Relaxed point defects in NaGaSi2O6 (C2/c)

Each is one defect in a periodic cell, named by the atoms that it adds and removes. Nearby atoms may have rearranged, and its site needn't be the most stable one. Unless it was free, the lattice is the bulk crystal's, which may come from another functional.

Na in place of one O atom (Ga8Na9O47Si16, charge -1), loosely relaxed in r2SCAN:
80
Lattice="-9.5657 0 0.0049 -1.6037 8.6965 5.0266 1.6037 8.6965 -5.0266" pbc="T T T"
O -2.334 7.94 -4.4
Si -0.776 7.898 -3.881
Ga -3.599 9.425 -3.779
Si -6.458 7.863 -3.678
Na 1.128 10.37 -3.71
O -0.249 6.451 -3.55
O -4.966 10.641 -3.447
O -4.895 7.911 -3.183
O -7.367 8.611 -2.533
O -0.636 8.792 -2.504
O -5.69 12.898 -2.52
O -5.447 4.457 -2.428
O -7.927 5.019 -1.754
O -3.123 9.284 -1.848
O -8.038 13.797 -1.657
O -7.715 11.023 -1.579
O -3.15 6.48 -1.493
Na -4.369 11.287 -1.352
Si -2.437 5.05 -1.343
Si -6.383 5.104 -1.254
Na -9.143 6.975 -1.265
Ga -4.449 7.85 -1.252
Si -1.576 9.464 -1.334
Si -6.459 13.754 -1.345
Si -2.462 13.82 -1.286
Na -4.498 2.574 -1.243
Si -7.207 9.57 -1.197
Ga 0.342 12.215 -1.245
O -5.738 15.182 -1.168
O -0.879 5.154 -1.13
O -1.009 2.312 -0.868
O -1.089 10.918 -0.927
O -5.818 6.546 -0.795
Ga -9.131 3.634 -0.658
O -5.663 9.394 -0.701
O -0.945 13.72 -0.715
O -3.465 13.166 -0.176
O -3.226 4.228 -0.128
O -1.386 8.562 0.026
O -8.199 8.992 -0.042
O -1.443 17.299 0.004
O -6.222 4.191 0.117
O -6.247 12.979 0.088
O -3.916 8.132 0.665
O -8.751 12.349 0.705
O -3.805 1.961 0.923
Na -4.122 5.966 0.853
O -8.401 6.618 0.927
O -3.76 10.801 0.853
O -8.638 15.112 1.043
Si -7.335 3.277 1.064
Ga -9.938 5.247 1.201
Si -2.367 8.003 1.196
Ga -5.179 9.624 1.242
Si -7.2 12.279 1.212
Si -3.245 12.275 1.212
Na -5.223 14.76 1.187
Si -3.215 3.385 1.304
Si -8.018 8.098 1.313
Ga -0.498 13.81 1.322
Na -0.528 10.523 1.35
Na -6.352 5.962 1.592
O -1.969 6.506 1.573
O -6.631 10.83 1.553
O -1.723 12.378 1.683
O -6.458 8.188 1.83
O -1.761 3.401 1.943
O -4.203 4.22 2.349
O -4.307 12.901 2.299
O -9.013 8.658 2.463
O -2.206 8.932 2.54
O -4.707 9.45 3.192
O -4.609 6.57 3.273
O -9.347 10.962 3.512
Ga -5.983 7.867 3.72
Si -3.157 9.586 3.708
Na -1.325 6.939 3.81
Si -8.85 9.498 3.864
O -7.286 9.297 4.344
O -9.781 8.733 4.984

Na in place of one O atom (Ga8Na9O47Si16, charge -3), loosely relaxed in r2SCAN:
80
Lattice="-9.5657 0 0.0049 -1.6037 8.6965 5.0266 1.6037 8.6965 -5.0266" pbc="T T T"
O -2.379 7.894 -4.356
Na -8.271 10.445 -3.914
Si -0.825 7.814 -3.844
Si -6.484 7.998 -3.799
Ga -3.596 9.469 -3.726
O -0.31 6.351 -3.533
O -4.943 7.963 -3.213
O -4.662 10.826 -3.095
O -5.26 4.833 -2.689
O -2.51 12.851 -2.616
O -7.412 8.55 -2.536
O -5.545 13.036 -2.48
O -0.665 8.636 -2.43
O -7.857 5.16 -1.911
O -3.141 9.184 -1.801
O -8.004 13.683 -1.766
O -7.714 10.952 -1.629
O -3.085 6.485 -1.507
Si -6.311 4.859 -1.389
Na -4.203 2.431 -1.276
Ga 0.378 3.349 -1.288
Ga -4.53 7.723 -1.3
Si -1.61 9.391 -1.326
Ga 0.392 12.182 -1.257
Si -6.44 13.703 -1.298
Si -2.459 5.043 -1.246
Na -9.159 6.915 -1.195
Si -7.248 9.494 -1.202
Si -2.476 13.758 -1.243
O -1.337 2.183 -1.049
O -1.05 10.858 -1.027
Na -4.678 11.33 -1.033
O -5.926 15.218 -1.005
O -0.904 5.045 -0.859
O -5.844 6.434 -0.847
O -5.712 9.271 -0.682
O -0.937 13.674 -0.705
O -3.323 4.222 -0.1
O -3.445 13.049 -0.124
O -8.192 0.35 -0.015
O -8.254 8.97 -0.028
O -1.456 8.566 0.094
O -6.291 12.835 0.06
O -1.485 17.232 0.068
O -6.175 4.319 0.213
O -3.972 7.984 0.672
O -8.74 12.32 0.682
O -8.677 15.282 0.764
O -3.641 1.897 1.019
Na -4.5 5.847 0.992
O -3.689 10.699 0.975
Si -7.14 3.232 1.109
Ga -9.84 4.994 1.154
Na -6.962 6.084 1.164
Si -2.414 7.791 1.17
Ga -5.172 9.462 1.238
Na -0.675 10.534 1.187
Ga -0.39 13.914 1.223
Na -5.313 14.723 1.225
Si -3.167 3.377 1.327
Si -3.245 12.209 1.283
O -2.012 6.274 1.416
O -8.954 6.969 1.382
Si -7.224 12.2 1.392
Si -8.233 8.388 1.518
O -6.446 10.793 1.455
O -1.71 12.383 1.731
O -1.639 3.502 1.835
O -6.643 8.145 1.887
O -4.238 12.891 2.381
O -2.268 8.629 2.587
O -8.979 9.37 2.558
O -7.981 11.718 3.145
O -4.78 9.182 3.157
O -4.728 6.47 3.368
Na -10.31 7.121 3.54
Si -3.248 9.358 3.689
Ga -6.143 7.822 3.783
Si -8.809 10.328 4.05
O -7.292 9.47 4.466

Na in place of one O atom (Ga8Na9O47Si16, charge +2, atomic moments summing to 0.7 μB), loosely relaxed in r2SCAN:
80
Lattice="-9.5657 0 0.0049 -1.6037 8.6965 5.0266 1.6037 8.6965 -5.0266" pbc="T T T"
O -2.236 7.984 -4.363
Si -0.672 7.881 -3.861
Si -6.344 7.822 -3.81
Ga -3.479 9.404 -3.781
Na 0.884 10.436 -3.759
O -0.181 6.43 -3.466
O -4.8 7.919 -3.243
O -5.441 10.717 -3.166
O -7.22 8.765 -2.783
O -0.516 8.808 -2.506
O -2.635 12.894 -2.466
O -5.442 4.345 -2.331
O -5.478 13.074 -2.336
Si -6.491 10.012 -2.022
O -3.051 9.326 -1.843
O -8.038 13.698 -1.805
O -7.922 5.016 -1.741
O -7.649 10.993 -1.558
O -2.945 6.594 -1.528
Na -4.302 2.602 -1.271
Ga -4.401 7.776 -1.267
Si -1.5 9.417 -1.348
Na -3.977 11.349 -1.28
Si -6.506 13.807 -1.317
Ga 0.371 3.546 -1.2
Si -6.376 5.082 -1.212
Na -9.166 6.898 -1.204
Ga 0.352 12.205 -1.231
Si -2.472 5.127 -1.133
Si -2.431 13.846 -1.127
O -1.017 2.266 -0.967
O -5.812 6.54 -0.895
O -0.928 10.843 -0.892
O -5.566 9.425 -0.824
O -0.917 5.026 -0.64
O -0.894 13.654 -0.617
O -3.443 4.482 0.02
O -1.299 8.495 0.012
O -3.426 13.248 0.032
O -1.376 17.262 -0.024
O -6.273 4.162 0.189
O -6.284 13.249 0.179
Na -8.139 9.703 0.292
O -3.888 8.073 0.636
O -8.702 12.274 0.721
O -8.83 3.68 0.756
O -3.647 10.825 0.937
O -3.797 2.099 0.995
O -8.599 6.46 1.024
O -8.544 15.068 1.004
Si -2.339 7.89 1.142
Ga -5.103 9.598 1.148
Na -5.027 6.102 1.246
Si -7.148 12.319 1.242
Si -7.311 3.575 1.286
Ga -0.517 5.182 1.274
Ga -9.962 13.841 1.324
Na -5.014 14.802 1.288
Si -3.297 3.563 1.376
Na -0.839 10.461 1.446
O -6.522 10.853 1.409
Si -3.246 12.308 1.38
O -1.922 6.416 1.575
O -6.402 7.997 1.77
O -1.749 3.658 1.879
O -1.702 12.439 1.895
Si -7.901 7.434 2.066
O -8.827 8.762 2.347
O -2.152 8.824 2.496
O -4.235 12.901 2.534
O -4.639 9.449 3.113
O -4.477 6.618 3.467
O -7.7 6.699 3.58
Si -3.091 9.506 3.649
O -9.385 10.973 3.564
Ga -5.752 8.006 3.728
Na -1.422 6.923 3.829
Si -8.766 9.536 3.823
O -7.213 9.452 4.362
O -9.658 8.603 4.812

Na in place of one O atom (Ga8Na9O47Si16, charge -2, atomic moments summing to 0.7 μB), loosely relaxed in r2SCAN:
80
Lattice="-9.5657 0 0.0049 -1.6037 8.6965 5.0266 1.6037 8.6965 -5.0266" pbc="T T T"
O -2.386 7.914 -4.364
Si -0.835 7.832 -3.852
Si -6.46 8.003 -3.785
Ga -3.654 9.489 -3.779
Na 1.177 10.395 -3.811
O -0.326 6.374 -3.49
O -4.946 10.75 -3.357
O -4.918 7.95 -3.196
O -7.376 8.627 -2.558
O -0.66 8.724 -2.479
O -5.353 4.585 -2.4
O -5.589 12.945 -2.341
O -7.881 5.147 -1.871
O -3.146 9.285 -1.834
O -8.022 13.761 -1.768
O -7.727 11.002 -1.589
O -3.052 6.496 -1.466
Si -1.596 9.464 -1.357
Na -4.372 2.516 -1.288
Ga -4.457 7.813 -1.277
Ga 0.381 12.239 -1.264
Si -2.495 13.788 -1.252
Ga -9.106 3.243 -1.184
Si -2.41 5.041 -1.232
Si -6.387 5.112 -1.244
Na 0.372 6.927 -1.242
Si -7.209 9.551 -1.203
Na -4.444 11.269 -1.231
Si -6.483 13.739 -1.212
O -5.872 15.229 -1.052
O -1.072 10.934 -1.037
O -1.272 2.208 -0.934
O -0.863 5.008 -0.787
O -5.792 6.538 -0.728
O -5.666 9.329 -0.708
O -0.955 13.76 -0.727
O -8.148 0.28 -0.074
O -3.32 4.243 -0.098
O -3.423 13.073 -0.111
O -1.407 8.621 0.048
O -8.221 8.983 -0.05
O -1.48 17.194 0.032
O -6.396 4.253 0.166
O -6.41 13.011 0.214
O -3.912 8.06 0.658
O -8.797 12.391 0.659
O -8.668 15.268 0.869
O -3.734 1.938 0.988
Na -4.239 5.938 0.952
O -8.619 6.683 1.02
O -3.641 10.717 0.959
Si -7.462 3.349 1.203
Ga -9.806 5.077 1.179
Si -2.354 7.911 1.169
Ga -5.14 9.524 1.23
Na -0.49 10.525 1.179
Ga -0.427 13.905 1.249
Si -3.192 3.391 1.32
Si -3.207 12.218 1.292
Na -5.354 14.695 1.305
Si -8.144 8.164 1.37
O -6.368 10.858 1.384
Si -7.333 12.135 1.444
O -1.9 6.409 1.454
Na -6.522 5.998 1.587
O -1.675 3.536 1.846
O -1.669 12.361 1.782
O -6.577 8.164 1.857
O -4.165 4.179 2.392
O -4.197 12.912 2.391
O -9.1 8.851 2.482
O -2.268 8.748 2.578
O -8.255 11.236 2.821
O -4.782 9.272 3.175
O -4.748 6.488 3.303
Na -10.647 7.032 3.679
Si -3.25 9.418 3.706
Ga -6.121 7.858 3.775
Si -8.817 9.955 3.77
O -7.31 9.392 4.389

Na in place of one O atom (Ga8Na9O47Si16, charge -4, atomic moments summing to 0.7 μB), loosely relaxed in r2SCAN:
80
Lattice="-9.5657 0 0.0049 -1.6037 8.6965 5.0266 1.6037 8.6965 -5.0266" pbc="T T T"
O -2.361 7.878 -4.338
Na -8.263 10.453 -3.912
Si -0.811 7.813 -3.834
Si -6.484 7.98 -3.809
Ga -3.585 9.451 -3.739
O -0.3 6.352 -3.536
O -4.943 7.949 -3.216
O -4.661 10.794 -3.112
O -5.264 4.903 -2.717
O -2.522 12.843 -2.618
O -7.406 8.549 -2.544
O -5.554 13.016 -2.473
O -0.653 8.636 -2.418
O -7.848 5.197 -1.92
O -3.133 9.176 -1.805
O -8.009 13.677 -1.686
O -7.724 10.945 -1.622
O -3.106 6.476 -1.523
Si -6.308 4.875 -1.401
Na -4.178 2.416 -1.28
Si -2.479 5.032 -1.27
Ga -4.535 7.72 -1.305
Si -1.608 9.387 -1.319
Si -6.432 13.673 -1.284
Ga 0.389 3.369 -1.226
Na -9.181 6.902 -1.159
Si -7.243 9.494 -1.211
Ga 0.398 12.185 -1.247
Si -2.478 13.754 -1.248
Na -4.671 11.334 -1.068
O -1.36 2.185 -1.037
O -1.055 10.852 -1.01
O -5.905 15.19 -0.989
O -0.93 5.049 -0.945
O -5.844 6.443 -0.823
O -5.705 9.277 -0.698
O -0.947 13.665 -0.705
O -3.334 4.221 -0.102
O -3.461 13.059 -0.134
O -8.175 0.303 -0.039
O -8.239 8.968 -0.032
O -1.462 8.556 0.096
O -6.272 12.808 0.079
O -1.478 17.235 0.074
O -6.241 4.318 0.198
O -3.977 7.998 0.668
O -8.737 12.312 0.692
O -8.69 15.269 0.765
O -3.644 1.896 1.012
Si -7.184 3.141 1.039
Na -4.539 5.851 1.006
O -3.684 10.701 0.953
Ga -9.814 5.033 1.157
Na -7.078 6.063 1.159
Si -2.426 7.796 1.179
Ga -5.167 9.466 1.231
Na -0.704 10.549 1.211
Ga -0.393 13.897 1.231
Na -5.295 14.721 1.211
Si -3.166 3.376 1.327
Si -3.255 12.215 1.272
O -2.078 6.276 1.433
Si -7.22 12.21 1.423
O -9.006 7.097 1.5
Si -8.206 8.456 1.538
O -6.441 10.786 1.46
O -1.724 12.398 1.707
O -1.652 3.479 1.856
O -6.622 8.14 1.87
O -4.28 12.867 2.361
O -2.251 8.65 2.587
O -8.92 9.48 2.552
O -4.761 9.169 3.146
O -7.919 11.774 3.102
O -4.714 6.473 3.367
Na -10.283 7.114 3.534
Si -3.242 9.361 3.693
Ga -6.135 7.8 3.778
Si -8.722 10.33 4.072
O -7.221 9.399 4.436

Na in place of one Ga atom (Ga7Na9O48Si16, charge -2), relaxed in r2SCAN:
80
Lattice="-9.5657 0 0.0049 -1.6037 8.6965 5.0266 1.6037 8.6965 -5.0266" pbc="T T T"
O 0.181 8.639 -4.967
O -2.314 8.016 -4.341
Si -0.756 7.914 -3.838
Ga -3.581 9.54 -3.772
Na 1.201 10.473 -3.777
Si -6.405 7.915 -3.705
O -0.214 6.458 -3.507
O -4.961 10.787 -3.46
O -4.847 8.016 -3.202
O -7.342 8.638 -2.576
O -5.4 4.455 -2.449
O -0.62 8.781 -2.447
O -5.444 13.084 -2.449
O -7.889 5.031 -1.847
O -3.115 9.371 -1.831
O -7.924 13.73 -1.625
O -2.996 6.579 -1.549
O -7.713 10.974 -1.526
Si -6.354 5.153 -1.314
Ga -4.385 7.86 -1.259
Si -1.566 9.475 -1.298
Na -4.374 11.323 -1.271
Ga -9.151 12.23 -1.28
Si -6.368 13.822 -1.309
Na -4.391 2.625 -1.245
Ga 0.386 3.532 -1.242
Si -2.396 5.126 -1.21
Na -9.188 6.903 -1.162
Si -7.198 9.515 -1.186
Si -2.41 13.849 -1.204
O -1.052 2.277 -0.995
O -5.815 6.618 -0.982
O -5.767 15.274 -0.968
O -0.84 5.033 -0.895
O -1.025 10.918 -0.9
O -5.644 9.411 -0.7
O -0.875 13.728 -0.671
O -3.321 4.386 -0.071
O -3.363 13.151 -0.07
O -8.138 8.844 -0.036
O -6.177 4.26 0.058
O -1.446 8.554 0.058
O -6.145 12.948 0.095
O -8.637 3.468 0.593
O -3.978 8.099 0.652
O -8.7 12.361 0.703
O -3.803 2.089 0.945
O -8.252 6.429 0.917
O -3.754 10.81 0.947
O -8.549 15.154 0.991
Si -7.155 3.529 1.172
Na -0.4 5.159 1.249
Si -2.444 7.894 1.197
Na -0.399 10.418 1.248
Si -7.145 12.271 1.193
Si -3.213 3.529 1.336
Na -5.185 6.114 1.256
Si -7.923 7.894 1.311
Ga -5.184 9.584 1.256
Si -3.222 12.27 1.315
Ga -0.4 13.878 1.252
Na -5.184 14.787 1.257
O -2.113 6.429 1.588
O -6.614 10.811 1.564
O -1.666 12.361 1.803
O -1.73 3.47 1.912
O -6.389 8.1 1.858
O -4.189 4.262 2.45
O -4.222 12.95 2.412
O -8.923 8.55 2.452
O -2.231 8.84 2.547
O -4.725 9.41 3.211
O -9.344 10.915 3.404
O -4.552 6.618 3.492
Na -1.178 6.904 3.67
Si -3.171 9.514 3.695
Ga -5.983 7.86 3.769
Si -8.803 9.474 3.807
O -7.255 9.371 4.341
O -9.749 8.782 4.957

Na in place of one Ga atom (Ga7Na9O48Si16, charge -1, atomic moments summing to 0.9 μB), loosely relaxed in r2SCAN:
80
Lattice="-9.5657 0 0.0049 -1.6037 8.6965 5.0266 1.6037 8.6965 -5.0266" pbc="T T T"
O 0.183 8.636 -4.969
O -2.313 8.007 -4.344
Si -0.756 7.908 -3.843
Ga -3.581 9.526 -3.772
Na 1.204 10.464 -3.775
Si -6.404 7.908 -3.701
O -0.216 6.45 -3.512
O -4.963 10.773 -3.462
O -4.848 8.007 -3.2
O -7.344 8.633 -2.574
O -5.399 4.455 -2.451
O -0.618 8.775 -2.451
O -5.449 13.087 -2.463
O -7.895 5.032 -1.838
O -3.116 9.365 -1.829
O -7.916 13.747 -1.633
O -3.007 6.578 -1.533
O -7.712 10.976 -1.522
Si -6.354 5.146 -1.317
Ga -4.399 7.859 -1.263
Si -1.567 9.476 -1.316
Na -4.368 11.319 -1.273
Ga -9.149 12.228 -1.273
Si -6.353 13.819 -1.305
Na -4.396 2.622 -1.243
Ga 0.384 3.535 -1.247
Si -2.41 5.122 -1.213
Na 0.374 6.918 -1.205
Si -7.189 9.517 -1.195
Si -2.411 13.842 -1.203
O -1.051 2.28 -0.999
O -5.838 6.619 -0.968
O -5.758 15.275 -0.986
O -0.848 5.051 -0.883
O -1.022 10.914 -0.903
O -5.642 9.408 -0.696
O -0.869 13.729 -0.681
O -3.316 4.389 -0.057
O -3.364 13.152 -0.068
O -8.136 8.829 -0.049
O -6.18 4.259 0.058
O -1.434 8.563 0.055
O -6.144 12.946 0.092
O -8.634 3.465 0.587
O -3.981 8.093 0.656
O -8.7 12.365 0.698
O -3.803 2.076 0.946
O -8.298 6.462 0.938
O -3.743 10.804 0.95
O -8.547 15.146 0.993
Si -7.148 3.514 1.168
Si -2.449 7.947 1.183
Si -7.144 12.271 1.192
Si -3.219 3.513 1.339
Na -0.401 5.117 1.254
Na -5.185 6.105 1.256
Si -7.92 7.948 1.326
Ga -5.183 9.596 1.255
Na -0.4 10.439 1.253
Si -3.222 12.27 1.316
Ga -0.401 13.877 1.25
Na -5.183 14.787 1.255
O -2.068 6.462 1.571
O -6.624 10.805 1.559
O -1.666 12.365 1.809
O -1.733 3.464 1.919
O -6.387 8.094 1.853
O -4.187 4.259 2.448
O -4.222 12.947 2.415
O -8.935 8.562 2.455
O -2.232 8.827 2.559
O -4.726 9.408 3.206
O -9.344 10.915 3.413
O -4.531 6.619 3.477
Na -10.742 6.918 3.711
Si -3.179 9.518 3.704
Ga -5.969 7.859 3.773
Si -8.802 9.475 3.826
O -7.252 9.365 4.339
O -9.75 8.775 4.961

Ga in place of one O atom (Ga9Na8O47Si16, charge +1), loosely relaxed in r2SCAN:
80
Lattice="-9.5657 0 0.0049 -1.6037 8.6965 5.0266 1.6037 8.6965 -5.0266" pbc="T T T"
O -2.254 8.056 -4.378
Si -0.708 7.93 -3.875
Si -6.32 7.8 -3.776
Ga -3.57 9.5 -3.816
Na 0.97 10.426 -3.805
O -0.206 6.476 -3.462
O -5.024 10.728 -3.507
O -4.778 7.924 -3.252
O -7.263 8.568 -2.665
O -0.529 8.895 -2.535
O -2.675 12.956 -2.516
O -5.424 4.357 -2.311
O -5.687 12.842 -2.275
O -3.078 9.276 -1.914
O -7.936 5.032 -1.74
O -2.853 6.58 -1.586
Si -1.556 9.457 -1.382
Ga -7.321 11.487 -1.398
Na -4.285 2.572 -1.284
Ga -4.279 7.751 -1.291
Na -4.111 11.23 -1.314
Ga 0.08 12.269 -1.271
Si -6.445 13.979 -1.295
Ga 0.375 3.491 -1.223
Si -6.386 5.141 -1.233
Si -2.43 5.105 -1.156
Na 0.318 6.951 -1.237
Si -6.928 9.274 -1.237
Si -2.498 13.86 -1.14
O -1.056 2.254 -0.98
O -5.79 6.597 -0.983
O -1.236 10.96 -0.957
O -5.632 15.261 -0.918
O -5.418 9.21 -0.687
O -0.883 4.986 -0.647
O -0.948 13.725 -0.619
O -8.018 8.72 -0.158
O -3.478 4.522 -0.042
O -1.336 8.554 -0.023
O -6.487 12.924 0.023
O -3.454 13.189 0.011
O -1.356 17.266 -0.019
O -6.28 4.348 0.212
O -3.846 7.99 0.672
O -8.786 3.589 0.759
O -8.466 6.435 0.917
O -8.835 12.284 0.931
O -3.814 2.14 0.961
O -3.726 10.785 0.95
O -8.501 15.035 0.985
Si -2.302 7.915 1.143
Si -7.216 3.479 1.21
Na -5.08 6.148 1.235
Ga -5.122 9.514 1.233
Na -5.003 14.778 1.233
Si -3.332 3.614 1.321
Ga -0.405 5.258 1.267
Si -7.938 7.898 1.274
Na -0.547 10.432 1.307
Si -7.272 12.227 1.338
Ga -9.981 13.871 1.346
Si -3.255 12.249 1.365
O -1.843 6.45 1.518
O -6.589 10.786 1.476
O -1.785 3.756 1.794
O -6.392 8.002 1.813
O -1.716 12.395 1.88
O -8.879 8.68 2.357
O -2.148 8.848 2.498
O -4.23 12.88 2.516
O -9.518 5.465 3.14
O -4.681 9.374 3.153
O -4.512 6.642 3.487
Si -3.126 9.486 3.643
O -9.351 10.936 3.58
Ga -5.925 7.9 3.745
Na -1.424 6.982 3.818
Si -8.771 9.463 3.8
O -7.21 9.376 4.302
O -9.675 8.628 4.873

Ga in place of one O atom (Ga9Na8O47Si16, charge +3), loosely relaxed in r2SCAN:
80
Lattice="-9.5657 0 0.0049 -1.6037 8.6965 5.0266 1.6037 8.6965 -5.0266" pbc="T T T"
O -2.275 7.978 -4.412
Si -0.705 7.878 -3.887
Si -6.371 7.808 -3.797
Ga -3.497 9.379 -3.784
Na 0.863 10.428 -3.774
O -0.224 6.433 -3.468
O -4.812 7.94 -3.265
O -5.384 10.704 -3.24
O -7.224 8.785 -2.787
O -0.567 8.834 -2.559
O -2.653 12.936 -2.483
O -5.47 4.273 -2.366
O -5.477 13.044 -2.357
Si -6.437 10.026 -2.089
O -3.085 9.314 -1.892
O -7.939 5.003 -1.766
O -8.034 13.718 -1.82
O -7.571 11.041 -1.579
O -2.952 6.584 -1.548
Si -1.528 9.435 -1.382
Na -4.336 2.611 -1.256
Si -6.387 5.065 -1.26
Ga -4.394 7.76 -1.29
Na -3.948 11.365 -1.299
Ga 0.298 12.244 -1.254
Si -6.493 13.8 -1.342
Ga 0.357 3.529 -1.217
Na -9.128 6.961 -1.174
Si -2.47 5.12 -1.142
Si -2.468 13.869 -1.134
O -1.047 2.264 -0.978
O -5.811 6.525 -0.964
O -1.02 10.899 -0.972
O -5.55 9.437 -0.859
O -0.915 5.023 -0.651
O -0.925 13.706 -0.634
O -1.415 17.251 -0.054
O -3.451 4.473 0.003
O -1.385 8.514 -0.029
O -3.441 13.244 0.028
Ga -7.94 9.565 0.087
O -6.276 4.17 0.155
O -6.294 13.238 0.16
O -3.933 8.055 0.623
O -8.836 3.65 0.743
O -8.741 12.285 0.661
O -3.701 10.83 0.924
O -3.906 2.123 1.002
O -8.574 6.396 1.043
O -8.553 15.048 1.03
Si -2.369 7.891 1.12
Si -7.309 3.58 1.249
Na -5.073 6.09 1.215
Ga -5.084 9.578 1.151
Si -7.195 12.312 1.183
Ga -0.528 5.174 1.256
O -6.63 10.783 1.275
Ga -0.444 13.851 1.312
Na -5.021 14.773 1.279
Si -3.33 3.571 1.37
Na -0.758 10.424 1.389
Si -3.258 12.3 1.373
O -1.928 6.424 1.55
O -6.417 8.024 1.828
O -1.772 3.653 1.862
O -1.708 12.405 1.873
Si -7.931 7.438 2.047
O -8.912 8.677 2.431
O -2.204 8.834 2.466
O -4.244 12.892 2.528
O -4.691 9.454 3.115
O -4.566 6.628 3.464
O -7.619 6.689 3.573
Si -3.125 9.508 3.631
O -9.378 10.96 3.581
Ga -5.806 8.005 3.723
Na -1.418 6.938 3.8
Si -8.811 9.506 3.848
O -7.246 9.403 4.381
O -9.708 8.605 4.846

Ga in place of one O atom (Ga9Na8O47Si16, charge +5), loosely relaxed in r2SCAN:
80
Lattice="-9.5657 0 0.0049 -1.6037 8.6965 5.0266 1.6037 8.6965 -5.0266" pbc="T T T"
O -2.245 8.008 -4.415
Si -6.314 7.817 -3.913
Si -0.685 7.896 -3.874
Ga -3.448 9.364 -3.751
Na 0.921 10.41 -3.827
O -0.256 6.432 -3.468
O -4.772 7.97 -3.292
O -5.451 10.729 -3.122
O -7.194 8.762 -2.887
O -0.495 8.82 -2.524
O -2.647 12.851 -2.428
O -5.475 13.124 -2.356
O -5.4 4.345 -2.314
Si -6.444 9.902 -2.014
O -7.918 5.004 -1.77
O -2.957 9.391 -1.821
O -8.025 13.663 -1.834
O -2.941 6.572 -1.541
Si -6.492 13.897 -1.367
Na -4.28 2.6 -1.258
Ga -4.402 7.706 -1.264
Si -1.421 9.315 -1.283
O -7.632 10.789 -1.338
Na -4.026 11.338 -1.266
Ga 0.263 12.307 -1.279
Ga 0.37 3.543 -1.219
Si -6.383 5.069 -1.211
Na -9.146 6.895 -1.219
O -0.97 2.204 -1.066
Si -2.485 5.098 -1.128
Si -2.504 13.834 -1.11
O -5.837 6.533 -0.909
O -5.497 9.34 -0.835
O -0.921 4.984 -0.653
O -0.541 10.594 -0.61
O -0.95 13.63 -0.589
O -3.45 4.461 0.034
O -1.315 8.339 0.025
O -3.475 13.219 0.048
O -1.381 17.245 -0.03
O -6.288 4.134 0.174
O -6.255 13.386 0.156
Ga -8.31 10.329 0.425
O -3.894 7.989 0.625
O -8.626 12.252 0.691
O -8.84 3.651 0.763
O -3.922 2.102 0.968
O -8.62 6.482 0.98
O -3.648 10.792 0.957
O -8.53 15.048 0.961
Si -2.365 7.747 1.144
Ga -5.054 9.509 1.122
Ga -0.504 5.154 1.23
Na -5.051 6.042 1.237
Si -7.064 12.469 1.227
Si -7.314 3.578 1.295
O -6.621 10.859 1.254
Na -4.892 14.815 1.292
Si -3.35 3.533 1.379
Si -3.27 12.296 1.396
Ga -0.464 13.907 1.355
O -1.962 6.275 1.591
Na -1.219 10.359 1.585
O -6.345 8.019 1.753
O -1.796 3.533 1.911
Si -7.87 7.497 1.922
O -1.711 12.453 1.873
O -8.7 8.986 2.055
O -2.202 8.662 2.509
O -4.27 12.861 2.546
O -4.66 9.432 3.095
O -4.591 6.592 3.479
O -7.718 6.808 3.474
O -9.365 10.989 3.497
Si -3.103 9.447 3.628
Ga -5.783 8.025 3.707
Si -8.73 9.568 3.736
Na -1.471 6.876 3.821
O -7.199 9.419 4.307
O -9.606 8.548 4.657

Ga in place of one O atom (Ga9Na8O47Si16, charge -1), loosely relaxed in r2SCAN:
80
Lattice="-9.5657 0 0.0049 -1.6037 8.6965 5.0266 1.6037 8.6965 -5.0266" pbc="T T T"
O -2.294 8.036 -4.33
Na 1.063 10.425 -3.855
Si -0.745 7.914 -3.846
Ga -3.573 9.539 -3.775
Si -6.378 7.835 -3.695
O -0.21 6.457 -3.491
O -4.878 10.838 -3.431
O -4.834 7.968 -3.189
O -2.565 12.952 -2.562
O -7.348 8.453 -2.525
O -0.584 8.827 -2.472
O -5.39 4.415 -2.419
O -3.123 9.274 -1.854
O -7.913 5.029 -1.817
Ga -7.165 11.512 -1.768
O -2.919 6.582 -1.567
Si -6.321 13.974 -1.393
Na -4.425 2.589 -1.251
Si -6.369 5.068 -1.258
Na 0.404 6.949 -1.282
Si -1.597 9.439 -1.333
Na -4.206 11.22 -1.263
Ga -9.152 3.508 -1.249
Si -2.431 5.111 -1.191
Ga -4.367 7.752 -1.246
Si -7.083 9.361 -1.155
Ga 0.207 12.139 -1.233
Si -2.439 13.824 -1.176
O -1.053 2.252 -1.019
O -5.793 6.524 -0.939
O -1.251 10.94 -0.934
O -5.728 15.333 -0.78
O -0.887 5.02 -0.703
O -0.889 13.693 -0.651
O -5.545 9.171 -0.611
O -3.451 4.448 -0.099
O -8.143 0.08 -0.012
O -1.401 8.551 0.037
O -8.123 8.795 -0.021
O -6.339 12.935 -0.029
O -3.395 13.11 -0.048
O -1.407 17.305 0.031
O -6.282 4.171 0.09
O -8.738 3.686 0.63
O -3.906 7.952 0.713
O -8.543 6.466 0.828
O -8.78 12.315 0.874
O -8.521 15.086 0.941
O -3.724 2.083 0.963
O -3.738 10.753 0.987
Si -2.359 7.868 1.179
Si -7.199 12.252 1.225
Si -3.256 3.575 1.285
Ga -9.955 5.22 1.267
Na -5.221 6.059 1.276
Si -8.004 7.872 1.33
Ga -5.174 9.494 1.265
Na -0.443 10.4 1.276
Si -3.229 12.225 1.338
Ga -9.952 13.866 1.292
Na -5.143 14.761 1.284
Si -7.235 3.573 1.392
O -1.874 6.404 1.516
O -6.573 10.803 1.505
O -1.709 3.713 1.718
O -1.688 12.366 1.844
O -6.456 7.983 1.87
O -6.824 4.842 2.459
O -8.945 8.553 2.484
O -2.209 8.777 2.549
O -4.197 12.923 2.453
O -9.42 5.529 3.091
O -4.731 9.362 3.19
O -4.508 6.615 3.53
O -9.385 10.892 3.467
Si -3.172 9.484 3.665
Na -1.332 6.973 3.814
Ga -5.972 7.84 3.796
Si -8.811 9.46 3.854
O -7.251 9.386 4.347
